Relaxed structures from a DFT study of a regular Zn-O bond near the interface of amorphous HfO2 on amorphous InGaZnO4

They can include metastable forms and reference structures, such as a clean host or a free molecule. Learned potentials proposed many of the starting structures, and made any amorphous part.

A reaction's end (FGa20HHf40In20O160Zn20), relaxed in r2SCAN:
262
Lattice="11 0 0 0 11 0 0 0 26.3517" pbc="T T T"
O 7.897 1.041 0.052
O 6.071 8.396 0.093
In 1.739 9.322 0.233
O 5.2 0.084 0.467
O 4.379 5.717 0.453
Ga 0.866 4.353 0.728
O 3.446 8.271 0.684
In 9.538 2.167 0.909
O 10.372 5.602 0.873
Zn 5.252 2.024 1.011
O 0.222 7.969 1.12
O 7.63 9.775 1.532
Zn 6.991 7.504 1.59
O 7.185 5.428 1.699
In 4.85 9.568 1.824
O 0.756 10.298 1.841
In 1.887 1.045 1.918
In 9.703 9.581 1.854
O 0.765 2.851 1.988
O 1.843 5.379 1.988
Zn 7.285 0.598 2.062
O 3.67 2.145 2.188
Ga 9 5.512 2.227
In 3.648 6.597 2.242
O 6.663 2.423 2.344
O 8.801 7.46 2.288
Ga 0.657 6.781 2.476
O 9.284 0.83 2.624
O 9.233 3.661 2.64
O 5.378 7.75 2.78
O 3.21 10.444 2.834
Zn 2.942 3.767 2.867
Zn 6.214 4.197 2.915
O 1.99 7.832 3.132
O 4.514 4.845 3.441
O 5.849 10.866 3.367
O 10.462 5.933 3.633
Ga 1.617 9.619 3.57
Zn 4.236 0.937 3.715
In 0.103 3.851 3.798
Zn 8.168 2.449 3.872
O 10.353 9.286 3.914
O 1.236 0.621 4.085
O 7.681 5.981 4.531
In 9.134 7.603 4.504
In 10.202 0.37 4.583
O 1.996 3.986 4.559
In 5.806 7.189 4.75
Ga 6.853 10.382 4.799
O 3.683 6.785 4.886
O 6.763 3.265 5.021
O 7.312 8.658 4.956
O 8.175 0.682 5.194
O 10.158 2.614 5.157
O 3.737 1.754 5.377
O 2.068 9.417 5.426
In 3.668 4.769 5.515
Ga 7.266 4.798 5.886
In 2.033 0.623 6.081
Zn 5.429 2.151 6.07
Ga 2.999 7.968 6.07
O 5.962 0.097 6.255
O 5.642 5.594 6.292
O 9.921 7.502 6.458
O 10.977 10.742 6.467
O 4.768 8.445 6.63
Zn 0.408 8.787 6.715
Ga 10.605 3.007 6.909
Ga 7.734 0.94 7.066
O 0.088 4.73 7.271
O 1.828 7.365 7.333
O 8.33 4.846 7.39
Ga 4.897 10.114 7.403
O 3.29 4.42 7.522
Ga 9.771 6.033 7.507
O 0.992 1.917 7.571
O 6.464 2.204 7.711
Zn 5.581 6.968 7.684
O 3.174 10.718 7.669
O 9.179 2.138 7.764
Zn 1.742 5.539 8.01
O 8.493 10.535 7.969
In 10.408 0.342 8.428
O 7.187 7.256 8.681
O 0.643 9.482 8.743
In 7.776 3.407 8.945
O 5.817 10.379 8.926
Zn 2.023 2.295 9.115
Ga 4.211 4.511 9.204
O 4.493 6.41 9.152
In 7.578 9.189 9.223
Ga 2.401 10.01 9.223
O 10.304 6.501 9.253
Zn 5.466 1.304 9.413
O 3.936 2.676 9.534
Ga 10.932 8.191 9.874
O 6.101 4.465 9.987
O 2.381 5.352 10.015
O 3.642 8.886 9.968
O 2.072 0.498 10.184
O 7.097 1.919 10.349
O 10.043 0.852 10.378
Ga 3.153 7.093 10.418
O 9.329 8.836 10.431
In 6.303 6.597 10.525
O 9.001 3.901 10.613
Ga 9.614 5.63 10.745
O 1.348 2.776 10.917
O 1.383 7.816 10.95
O 6.508 8.813 11.09
O 4.851 0.559 11.152
Ga 4.847 9.74 11.202
In 8.264 0.637 11.433
Zn 0.604 0.63 11.491
In 3.348 1.893 11.531
Ga 1.69 4.441 11.587
O 8.156 6.357 11.602
Zn 6.728 3.341 11.723
O 4.514 6.715 11.736
O 10.99 5.219 11.899
O 3.45 3.988 12.172
In 8.587 8.34 12.42
In 9.807 3.24 12.517
O 0.967 10.1 12.738
Ga 1.132 8.278 12.803
O 4.081 9.287 12.846
O 8.887 10.314 12.797
Ga 4.442 5.314 12.878
O 7.915 2.136 12.95
O 10.836 1.591 13.157
O 6.142 4.525 13.162
O 10.455 7.548 13.273
F 6.37 10.822 13.337
O 2.758 1.255 13.394
O 2.055 6.725 13.425
O 1.143 3.977 13.642
Zn 7.677 5.832 13.726
Zn 5.654 8.717 13.741
O 7.188 7.688 13.805
Zn 2.829 10.376 13.86
Zn 10.409 10.703 13.889
O 9.361 4.678 13.987
Hf 0.228 5.789 14.112
Hf 1.394 2.198 14.484
Hf 7.235 1.041 14.723
O 4.354 5.714 14.719
O 1.794 8.791 14.876
O 5.538 2.315 15.188
Hf 2.983 7.194 15.301
Hf 5.641 4.306 15.44
O 8.798 10.96 15.358
O 0.569 0.306 15.501
O 4.67 8.596 15.56
H 4.143 9.481 15.647
O 7.328 5.237 15.685
O 8.35 2.465 15.765
O 1.681 5.731 15.811
O 2.794 2.623 15.946
O 10.235 6.048 15.91
O 3.267 10.726 15.932
O 0.013 2.8 15.96
O 6.012 10.919 15.994
Hf 9.185 4.309 16.189
Hf 9.871 1.162 16.531
Hf 4.433 1.251 16.595
Hf 1.294 9.759 16.705
O 7.615 7.876 16.951
O 2.449 7.85 17.218
O 10.84 8.268 17.156
Hf 6.139 9.215 17.164
O 5.353 4.391 17.372
Hf 0.624 6.424 17.454
Hf 1.708 3.325 17.565
O 10.866 4.364 17.691
O 10.342 10.602 17.79
O 8.304 4.622 17.972
O 5.208 7.554 18.031
O 5.817 1.56 18.098
Hf 6.786 6.132 18.164
Hf 9.086 8.683 18.173
O 9.256 1.926 18.327
O 3.422 2.297 18.348
O 7.618 10.123 18.387
O 2.219 10.332 18.351
O 2.099 5.149 18.576
O 4.959 10.076 18.643
O 0.937 1.974 18.753
Hf 3.535 8.546 19.041
Hf 5.206 3.287 19.186
Hf 9.787 3.71 19.295
O 10.593 6.246 19.322
O 8.137 7.182 19.289
Hf 9.826 0.408 19.67
O 5.835 5.335 19.731
O 1.678 7.809 19.745
Hf 6.286 0.345 19.786
Hf 2.563 0.846 19.756
O 10.007 9.124 19.957
O 6.825 2.55 20.223
Hf 1.37 5.798 20.385
O 4.553 1.309 20.451
O 8.632 4.743 20.532
O 0.594 0.2 20.682
O 0.369 4.088 20.73
O 4.268 7.644 20.697
O 2.975 9.948 20.656
O 8.148 0.107 20.764
O 9.724 2.175 20.789
O 4.149 3.873 20.816
Hf 9.261 6.622 20.96
Hf 0.817 9.14 21.098
O 2.272 2.069 21.417
O 6.006 9.983 21.495
Hf 4.668 5.76 21.598
Hf 7.524 3.594 21.797
O 0.149 7.053 21.778
Hf 0.388 2.302 21.913
O 7.959 7.835 21.886
O 2.54 5.95 21.994
O 6.502 5.251 22.301
Hf 4.196 9.248 22.29
Hf 4.123 2.373 22.354
Hf 7.928 9.794 22.36
O 2.102 8.693 22.646
O 10.112 9.587 22.565
O 4.009 0.247 22.866
O 6.162 2.452 22.913
O 8.93 5.599 22.867
O 5.1 7.414 23.122
O 4.154 4.321 23.232
O 8.726 2.906 23.282
O 0.611 0.853 23.469
Hf 1.531 6.965 23.475
O 0.419 3.446 23.554
Hf 7.243 6.754 23.589
O 8.524 0.146 23.971
O 7.28 8.796 24.098
O 3.273 2.152 24.328
Hf 9.685 4.433 24.39
Hf 10.397 10.444 24.381
O 3.971 9.282 24.536
O 6.125 0.321 24.571
Hf 7.324 1.994 24.593
O 0.082 6.039 24.608
O 2.947 6.341 24.72
Hf 4.128 0.26 24.888
O 5.895 5.846 24.905
O 0.608 8.643 24.891
Hf 1.207 2.073 25.029
Hf 3.998 4.352 25.198
O 8.489 6.366 25.26
Hf 4.574 7.418 25.342
O 8.233 3.609 25.642
O 5.571 3.075 25.752
Hf 7.261 10.027 25.787
O 10.797 0.81 25.933
O 10.739 3.339 25.94
Hf 10.151 7.297 25.876
O 9.299 9.273 25.901
O 2.253 3.705 26.027
O 2.382 0.399 26.119
Zn 6.822 4.811 26.267

A reaction's end (FGa20HHf40In20O160Zn20), relaxed in r2SCAN:
262
Lattice="11 0 0 0 11 0 0 0 26.3517" pbc="T T T"
O 7.878 1.058 0.068
O 6.054 8.412 0.117
In 1.731 9.326 0.237
O 5.196 0.094 0.468
O 4.378 5.722 0.453
Ga 0.878 4.355 0.722
O 3.438 8.274 0.685
In 9.54 2.173 0.893
O 10.391 5.616 0.896
Zn 5.248 2.03 0.998
O 0.213 7.98 1.127
O 7.636 9.785 1.546
Zn 6.987 7.51 1.595
O 7.191 5.439 1.683
In 4.851 9.571 1.819
In 1.888 1.055 1.901
In 9.704 9.573 1.865
O 0.75 10.308 1.855
O 0.764 2.857 1.989
O 1.849 5.379 1.999
Zn 7.28 0.608 2.069
O 3.668 2.159 2.19
Ga 9.003 5.521 2.234
In 3.644 6.609 2.231
O 8.792 7.462 2.315
O 6.633 2.428 2.366
Ga 0.653 6.783 2.477
O 9.233 3.675 2.635
O 9.268 0.869 2.652
O 5.372 7.754 2.792
O 3.211 10.459 2.822
Zn 2.949 3.78 2.881
Zn 6.197 4.217 2.864
O 1.982 7.841 3.143
O 5.85 10.866 3.391
O 4.522 4.858 3.46
Ga 1.631 9.635 3.574
Zn 4.236 0.949 3.706
O 10.467 5.939 3.65
In 0.105 3.852 3.794
Zn 8.17 2.457 3.854
O 10.334 9.296 3.934
O 1.236 0.635 4.098
O 7.671 5.97 4.534
In 9.127 7.601 4.52
In 10.206 0.377 4.597
O 1.998 3.981 4.579
In 5.798 7.168 4.757
Ga 6.853 10.366 4.817
O 3.675 6.79 4.9
O 7.296 8.64 4.99
O 6.798 3.231 5.062
O 8.182 0.65 5.227
O 10.154 2.636 5.172
O 3.751 1.745 5.392
O 2.112 9.457 5.425
In 3.659 4.78 5.537
Ga 7.269 4.79 5.89
Zn 5.459 2.13 6.042
In 2.042 0.63 6.093
Ga 2.989 7.981 6.07
O 5.978 0.062 6.306
O 5.642 5.581 6.315
O 9.885 7.521 6.489
O 10.996 10.739 6.496
O 4.755 8.405 6.683
Zn 0.384 8.791 6.763
Ga 10.577 3.047 6.923
Ga 7.75 0.922 7.083
O 1.801 7.415 7.332
O 0.059 4.759 7.361
O 8.342 4.827 7.388
Ga 4.9 10.078 7.426
O 0.972 1.946 7.571
O 3.284 4.562 7.565
Ga 9.734 6.072 7.566
O 6.449 2.176 7.73
Zn 5.566 6.926 7.736
O 3.199 10.738 7.716
O 9.165 2.131 7.766
Zn 1.704 5.611 8.047
O 8.511 10.535 8.023
In 10.425 0.376 8.449
O 7.249 7.155 8.658
O 0.616 9.489 8.803
In 7.779 3.42 8.961
O 5.854 10.201 8.966
Zn 1.927 2.363 9.148
In 7.695 9.069 9.191
Ga 2.369 10.047 9.24
Zn 5.417 1.456 9.315
Ga 4.168 4.558 9.264
O 4.536 6.462 9.308
O 10.32 6.612 9.29
O 3.836 2.736 9.518
O 6.081 4.451 10
Ga 10.956 8.265 10.031
O 3.568 8.885 10.004
O 2.392 5.406 10.092
O 1.946 0.518 10.189
O 7.043 1.942 10.348
O 10.009 0.891 10.396
O 9.11 3.914 10.508
Ga 3.139 7.12 10.549
In 6.366 6.53 10.554
O 9.334 8.924 10.566
Ga 9.662 5.643 10.736
O 4.702 0.542 10.842
Ga 5.033 9.769 10.769
O 1.288 2.809 10.951
O 6.539 8.699 11.048
O 1.399 7.851 11.097
In 8.24 0.659 11.396
Zn 0.548 0.536 11.545
In 3.281 1.83 11.519
O 8.214 6.362 11.595
Ga 1.711 4.443 11.652
Zn 6.723 3.268 11.793
O 0.008 5.228 11.916
O 4.536 6.807 11.953
O 3.501 3.931 12.108
In 9.936 3.214 12.422
In 8.627 8.38 12.524
O 0.318 9.919 12.591
O 4.534 9.697 12.784
O 8.075 2.212 12.879
Ga 4.45 5.223 12.91
Ga 1.034 8.284 12.975
O 8.289 10.425 13
H 5.106 10.498 12.964
F 5.952 0.748 13.137
O 10.837 1.524 13.181
O 6.168 4.513 13.158
O 2.698 1.01 13.333
O 10.394 7.451 13.399
Zn 5.516 8.133 13.423
O 2.023 6.672 13.465
O 1.194 3.897 13.595
Zn 7.792 5.736 13.701
O 7.237 7.564 13.793
Zn 10.193 10.71 13.912
O 9.418 4.582 13.991
Hf 0.224 5.691 14.157
Zn 3.178 10.311 14.194
Hf 1.435 2.094 14.476
Hf 7.343 0.991 14.63
O 4.243 5.513 14.734
O 1.882 8.855 14.711
O 5.654 2.312 15.228
O 4.702 8.223 15.234
Hf 2.983 7.122 15.292
O 8.921 10.903 15.397
O 0.661 0.307 15.522
Hf 5.668 4.27 15.461
O 8.412 2.393 15.724
O 7.355 5.217 15.669
O 6.084 10.853 15.821
O 2.866 2.589 15.877
O 0.091 2.793 15.927
O 1.644 5.642 15.852
O 10.195 6.021 15.924
O 3.35 10.701 16.094
Hf 9.174 4.266 16.208
Hf 9.97 1.164 16.553
Hf 4.516 1.254 16.585
Hf 1.286 9.752 16.742
Hf 5.791 9.043 16.758
O 7.479 8.081 16.94
O 2.38 7.874 17.136
O 10.787 8.272 17.139
O 5.388 4.361 17.392
Hf 1.75 3.357 17.489
Hf 0.578 6.418 17.455
O 10.871 4.342 17.659
O 10.466 10.622 17.827
O 5.042 7.416 17.892
O 8.289 4.645 17.975
O 5.85 1.502 18.087
Hf 9.021 8.782 18.142
Hf 6.726 6.132 18.177
O 9.328 2.006 18.295
O 3.468 2.3 18.293
O 2.221 10.285 18.376
O 5.087 9.942 18.526
O 2.099 5.154 18.564
O 7.959 10.433 18.587
O 1.024 2 18.692
Hf 3.528 8.52 19.026
Hf 5.212 3.244 19.181
O 8.11 7.213 19.206
Hf 9.811 3.806 19.313
O 10.581 6.136 19.325
Hf 9.656 0.455 19.641
Hf 2.549 0.865 19.708
O 5.832 5.338 19.742
O 1.657 7.787 19.699
Hf 6.303 0.268 19.765
O 9.973 8.933 19.981
O 6.837 2.539 20.192
O 4.553 1.291 20.402
Hf 1.381 5.777 20.382
O 0.494 0.189 20.628
O 8.622 4.812 20.551
O 2.987 9.945 20.628
O 0.413 4.052 20.739
O 4.26 7.621 20.666
O 9.673 2.233 20.767
O 4.151 3.851 20.808
O 8.104 0.194 20.942
Hf 9.257 6.721 20.915
Hf 0.78 9.14 21.049
O 2.261 2.013 21.407
O 5.979 9.934 21.456
Hf 4.672 5.743 21.606
Hf 7.541 3.566 21.757
O 0.158 7.035 21.762
Hf 0.366 2.255 21.879
O 7.897 7.84 21.871
O 2.548 5.948 21.994
Hf 4.123 2.349 22.334
O 6.508 5.217 22.309
Hf 4.174 9.237 22.264
Hf 7.893 9.793 22.401
O 2.073 8.701 22.611
O 10.069 9.559 22.578
O 4.024 0.234 22.851
O 6.16 2.439 22.894
O 8.954 5.652 22.879
O 5.083 7.399 23.102
O 4.147 4.303 23.227
O 8.721 2.901 23.269
O 0.602 0.827 23.459
O 0.408 3.411 23.529
Hf 1.529 6.974 23.457
Hf 7.249 6.736 23.573
O 8.515 0.129 24.021
O 7.255 8.774 24.128
O 3.262 2.13 24.31
Hf 9.694 4.429 24.354
Hf 10.397 10.428 24.378
O 3.952 9.274 24.525
O 6.121 0.312 24.567
Hf 7.314 1.997 24.581
O 0.093 6.032 24.609
O 2.947 6.349 24.715
Hf 4.123 0.25 24.875
O 5.888 5.851 24.897
O 0.61 8.64 24.891
Hf 1.201 2.074 25.006
Hf 4.004 4.358 25.191
O 8.482 6.361 25.282
Hf 4.574 7.425 25.329
O 8.245 3.608 25.622
O 5.574 3.075 25.738
Hf 7.267 10.032 25.797
O 10.793 0.819 25.929
O 10.748 3.356 25.932
Hf 10.154 7.286 25.874
O 9.3 9.264 25.915
O 2.263 3.697 26.021
O 2.379 0.393 26.118
Zn 6.862 4.839 26.236

A reaction's end (FGa20HHf40In20O160Zn20), relaxed in r2SCAN:
262
Lattice="11 0 0 0 11 0 0 0 26.3517" pbc="T T T"
O 7.901 1.04 0.057
O 6.07 8.396 0.096
In 1.741 9.321 0.234
O 5.203 0.081 0.469
O 4.374 5.718 0.461
Ga 0.864 4.349 0.731
O 3.446 8.27 0.691
In 9.546 2.159 0.918
O 10.37 5.596 0.872
Zn 5.253 2.02 1.017
O 0.225 7.965 1.122
O 7.631 9.771 1.535
Zn 6.992 7.501 1.591
O 7.185 5.425 1.703
In 4.852 9.565 1.827
O 0.758 10.293 1.843
In 1.889 1.041 1.923
In 9.705 9.577 1.856
O 0.761 2.844 1.99
O 1.841 5.374 1.992
Zn 7.288 0.595 2.065
O 3.671 2.14 2.192
Ga 9 5.507 2.228
O 6.665 2.417 2.349
In 3.647 6.594 2.251
O 8.803 7.456 2.287
Ga 0.658 6.778 2.478
O 9.289 0.82 2.624
O 9.233 3.656 2.644
O 5.38 7.746 2.782
O 3.213 10.438 2.838
Zn 2.943 3.763 2.866
Zn 6.217 4.192 2.92
O 1.99 7.827 3.137
O 4.516 4.838 3.441
O 5.85 10.863 3.366
O 10.462 5.929 3.634
Ga 1.62 9.614 3.572
Zn 4.239 0.933 3.72
In 0.105 3.848 3.801
Zn 8.168 2.444 3.877
O 10.355 9.28 3.916
O 1.241 0.614 4.086
O 7.685 5.975 4.533
In 9.136 7.598 4.504
In 10.205 0.365 4.582
O 1.998 3.98 4.559
In 5.809 7.183 4.75
Ga 6.855 10.377 4.796
O 3.686 6.777 4.885
O 6.761 3.26 5.022
O 7.315 8.653 4.956
O 8.176 0.679 5.189
O 10.161 2.605 5.157
O 3.738 1.75 5.381
O 2.069 9.408 5.429
In 3.674 4.758 5.514
Ga 7.269 4.791 5.886
In 2.036 0.616 6.084
Zn 5.43 2.147 6.077
Ga 3.002 7.958 6.07
O 5.963 0.095 6.249
O 5.644 5.588 6.289
O 9.927 7.496 6.457
O 10.98 10.739 6.463
O 4.771 8.439 6.625
Zn 0.414 8.782 6.705
Ga 10.61 2.996 6.909
Ga 7.737 0.935 7.062
O 0.096 4.721 7.256
O 1.834 7.352 7.335
O 8.337 4.833 7.387
Ga 4.902 10.109 7.398
O 3.298 4.398 7.519
Ga 9.776 6.02 7.498
O 0.996 1.907 7.575
O 6.471 2.196 7.714
Zn 5.586 6.962 7.679
O 3.18 10.711 7.671
O 9.183 2.131 7.762
Zn 1.749 5.522 8.002
O 8.5 10.525 7.952
In 10.41 0.333 8.425
O 7.193 7.243 8.671
O 0.653 9.48 8.729
In 7.784 3.398 8.949
O 5.83 10.373 8.915
Zn 2.037 2.275 9.114
O 4.498 6.396 9.14
Ga 4.218 4.495 9.202
O 10.311 6.48 9.242
In 7.585 9.178 9.205
Ga 2.412 9.997 9.227
Zn 5.473 1.288 9.416
O 3.945 2.659 9.535
Ga 10.929 8.178 9.835
O 6.108 4.457 9.984
O 2.392 5.331 10.006
O 3.653 8.875 9.977
O 2.078 0.481 10.191
O 10.034 0.849 10.371
O 7.093 1.918 10.358
Ga 3.164 7.077 10.4
O 9.335 8.825 10.408
In 6.312 6.586 10.519
O 9.021 3.889 10.611
Ga 9.634 5.619 10.746
O 1.358 2.754 10.919
O 1.381 7.793 10.908
O 6.529 8.801 11.075
O 4.857 0.534 11.153
Ga 4.869 9.713 11.223
In 8.259 0.634 11.439
Zn 0.596 0.642 11.48
In 3.359 1.872 11.535
Ga 1.703 4.421 11.578
O 8.168 6.345 11.589
Zn 6.726 3.344 11.728
O 4.516 6.7 11.72
O 0.014 5.209 11.899
O 3.465 3.972 12.159
In 8.576 8.341 12.398
In 9.811 3.239 12.525
Ga 1.098 8.249 12.739
O 0.953 10.073 12.707
O 8.921 10.306 12.777
Ga 4.438 5.311 12.878
O 4.104 9.267 12.859
O 7.924 2.141 12.953
O 10.852 1.591 13.16
O 6.149 4.535 13.161
O 10.445 7.532 13.259
F 6.402 10.836 13.333
O 2.758 1.223 13.399
O 2.06 6.782 13.438
O 1.182 3.984 13.651
Zn 7.704 5.836 13.712
O 7.197 7.684 13.786
Zn 5.63 8.68 13.838
Zn 2.764 10.327 13.761
Zn 10.419 10.703 13.894
O 9.385 4.681 13.989
Hf 0.267 5.795 14.124
Hf 1.41 2.201 14.485
Hf 7.241 1.053 14.723
O 4.323 5.702 14.707
O 1.805 8.864 14.925
O 5.569 2.363 15.201
Hf 3.029 7.284 15.32
O 8.804 10.974 15.349
Hf 5.648 4.357 15.436
O 0.576 0.306 15.515
O 4.716 8.496 15.599
O 7.346 5.259 15.676
O 8.367 2.477 15.764
O 1.701 5.773 15.816
H 3.856 9.972 15.831
O 10.248 6.054 15.906
O 3.292 10.777 15.948
O 2.81 2.598 15.956
O 0.034 2.806 15.956
O 5.992 10.953 15.995
Hf 9.189 4.326 16.188
Hf 9.877 1.183 16.525
Hf 4.515 1.338 16.635
Hf 1.196 9.733 16.754
O 7.572 7.862 16.965
Hf 6.055 9.173 17.107
O 2.421 7.874 17.245
O 10.79 8.253 17.183
O 5.368 4.41 17.379
Hf 0.63 6.42 17.451
Hf 1.722 3.333 17.564
O 10.877 4.367 17.685
O 10.32 10.607 17.784
O 8.311 4.644 17.974
O 5.87 1.611 18.107
O 5.187 7.559 18.1
Hf 6.779 6.142 18.178
Hf 9.024 8.698 18.189
O 9.276 1.945 18.326
O 3.452 2.322 18.356
O 7.574 10.127 18.385
O 2.175 10.342 18.352
O 2.103 5.155 18.584
O 4.912 10.116 18.593
O 0.962 1.982 18.75
Hf 3.516 8.561 19.058
Hf 5.222 3.317 19.217
Hf 9.797 3.736 19.302
O 10.589 6.214 19.341
O 8.131 7.189 19.307
Hf 9.821 0.423 19.671
Hf 6.289 0.332 19.774
Hf 2.573 0.854 19.751
O 5.831 5.345 19.753
O 1.66 7.817 19.758
O 9.995 9.136 19.956
O 6.83 2.566 20.249
O 4.564 1.316 20.447
Hf 1.37 5.801 20.392
O 8.625 4.749 20.535
O 0.586 0.211 20.685
O 0.38 4.085 20.743
O 4.247 7.655 20.719
O 2.974 9.963 20.657
O 8.145 0.113 20.763
O 9.728 2.186 20.788
O 4.141 3.882 20.831
Hf 9.262 6.62 20.971
Hf 0.799 9.15 21.105
O 2.279 2.061 21.419
O 6.004 9.978 21.481
Hf 4.66 5.77 21.617
Hf 7.533 3.606 21.817
O 0.141 7.058 21.79
Hf 0.393 2.297 21.915
O 7.963 7.835 21.898
O 2.534 5.954 22.008
O 6.496 5.257 22.314
Hf 4.189 9.249 22.296
Hf 4.128 2.374 22.36
Hf 7.924 9.796 22.362
O 2.096 8.702 22.646
O 10.108 9.59 22.565
O 4.019 0.249 22.868
O 6.163 2.462 22.928
O 8.923 5.584 22.873
O 5.096 7.418 23.133
O 4.15 4.323 23.243
O 8.737 2.895 23.29
O 0.614 0.847 23.473
Hf 1.527 6.974 23.482
O 0.423 3.439 23.559
Hf 7.239 6.756 23.599
O 8.523 0.145 23.973
O 7.273 8.803 24.098
O 3.273 2.15 24.331
Hf 9.69 4.427 24.395
Hf 10.395 10.444 24.386
O 3.963 9.284 24.542
O 6.126 0.323 24.575
Hf 7.328 1.993 24.598
O 0.079 6.038 24.61
O 2.94 6.346 24.729
Hf 4.13 0.261 24.892
O 5.891 5.849 24.914
O 0.607 8.642 24.893
Hf 1.209 2.068 25.032
Hf 3.996 4.353 25.208
O 8.485 6.374 25.264
Hf 4.569 7.419 25.35
O 8.231 3.614 25.641
O 5.568 3.076 25.762
Hf 7.26 10.027 25.791
O 10.8 0.804 25.936
O 10.738 3.332 25.944
Hf 10.15 7.295 25.881
O 9.298 9.272 25.903
O 2.252 3.701 26.032
O 2.385 0.399 26.124
Zn 6.817 4.808 26.273
